Relaxed point defects in Cu2Al2TeS3 (C2)

Each is one defect in a periodic cell, named by the atoms that it adds and removes. Nearby atoms may have rearranged, and its site needn't be the most stable one. Unless it was free, the lattice is the bulk crystal's, which may come from another functional.

One interstitial F atom (Al12Cu12FS18Te6, charge -1), loosely relaxed in r2SCAN:
49
Lattice="3.6222 -8.2144 4.9291 3.6222 8.2144 4.9291 -4.8307 0 9.8501" pbc="T T T"
S 1.248 -3.915 3.63
S 1.232 1.5 3.633
Cu -0.438 0.005 4.186
Te 3.65 -6.635 5.012
Cu 1.583 -2.673 5.573
Cu 1.672 2.723 5.627
S -0.094 -1.184 6.178
Al 4.267 0.275 6.887
Al 4.267 5.755 6.899
Al 4.359 -5.011 7
S 2.31 -3.935 7.334
S 2.402 6.983 7.341
S 2.408 1.486 7.391
Al 0.541 -5.199 7.825
Al 0.546 0.266 7.825
Al 0.565 5.738 7.826
F 4.923 -3.869 8.31
S -1.216 -3.925 8.52
S -1.227 1.523 8.5
S 4.836 -1.093 8.578
Cu -2.939 0.017 9.1
Cu 3.219 2.77 9.13
Cu 3.067 -2.599 9.206
Te 1.184 -6.739 9.8
Te 1.106 -1.217 9.843
Te 1.236 4.237 9.799
Cu -0.717 2.703 10.435
Cu -0.862 -2.722 10.485
Cu 5.284 0.091 10.522
S 3.583 -3.93 11.1
S -2.462 -1.16 11.106
S 3.57 1.557 11.094
Al 1.825 -5.212 11.771
Al 1.818 0.289 11.794
Al 1.745 5.76 11.813
S -0.027 -3.973 12.224
S -0.014 1.528 12.295
S -0.138 6.89 12.34
Al -1.83 -5.228 12.815
Al -1.847 0.266 12.791
Al -2.067 5.518 12.802
S 2.455 -1.157 13.446
Cu 0.796 -2.677 13.924
Cu 0.82 2.725 14.087
Te -1.195 -1.26 14.759
Te -1.115 4.189 14.833
Cu 2.861 -0.024 15.489
S 1.295 -3.929 15.781
S 1.21 1.536 16.059

One interstitial F atom (Al12Cu12FS18Te6, charge +1), loosely relaxed in r2SCAN:
49
Lattice="3.6222 -8.2144 4.9291 3.6222 8.2144 4.9291 -4.8307 0 9.8501" pbc="T T T"
S 1.293 1.448 3.696
Cu -0.419 -0.057 4.297
Te 3.534 -6.71 4.949
Te 3.577 4.216 4.896
Cu 1.558 -2.74 5.371
Cu 1.632 2.73 5.625
S 0.001 -1.265 6.241
S 2.629 -4.747 6.349
Al 4.221 0.252 6.88
Al 4.188 5.729 6.856
Al 4.683 -5.282 6.978
S 2.396 1.484 7.395
S 2.4 6.996 7.396
Al 0.716 -5.051 7.902
Al 0.579 0.225 7.897
Al 0.574 5.738 7.901
F 1.63 -3.628 8.337
S 4.789 4.199 8.431
S 4.877 -1.183 8.538
S -1.21 1.537 8.568
Cu -2.746 -0.077 9.18
Cu 3.174 2.689 9.201
Cu 3.345 -2.371 9.624
Te 1.259 -6.726 9.804
Te 1.141 -1.215 9.934
Te 1.235 4.217 9.856
Cu -0.862 -2.745 10.475
Cu -0.703 2.7 10.515
Cu 5.142 -0.006 10.55
S -2.482 -1.205 11.142
S 3.621 -3.964 11.185
S 3.577 1.574 11.188
Al 1.821 -5.232 11.796
Al 1.837 0.302 11.872
Al 1.832 5.702 11.865
S -0.013 -3.971 12.278
S -0.03 1.501 12.343
S 0.017 7.055 12.318
Al -1.854 -5.211 12.657
Al -1.78 0.176 12.839
Al -1.792 5.772 12.798
S 2.441 -1.196 13.509
S 2.353 4.219 13.496
Cu 0.816 -2.743 14.04
Cu 0.721 2.735 14.111
Te -1.188 -1.356 14.802
Cu 2.885 0.044 15.418
S 1.358 -3.886 16.007
S 1.171 1.491 16.01
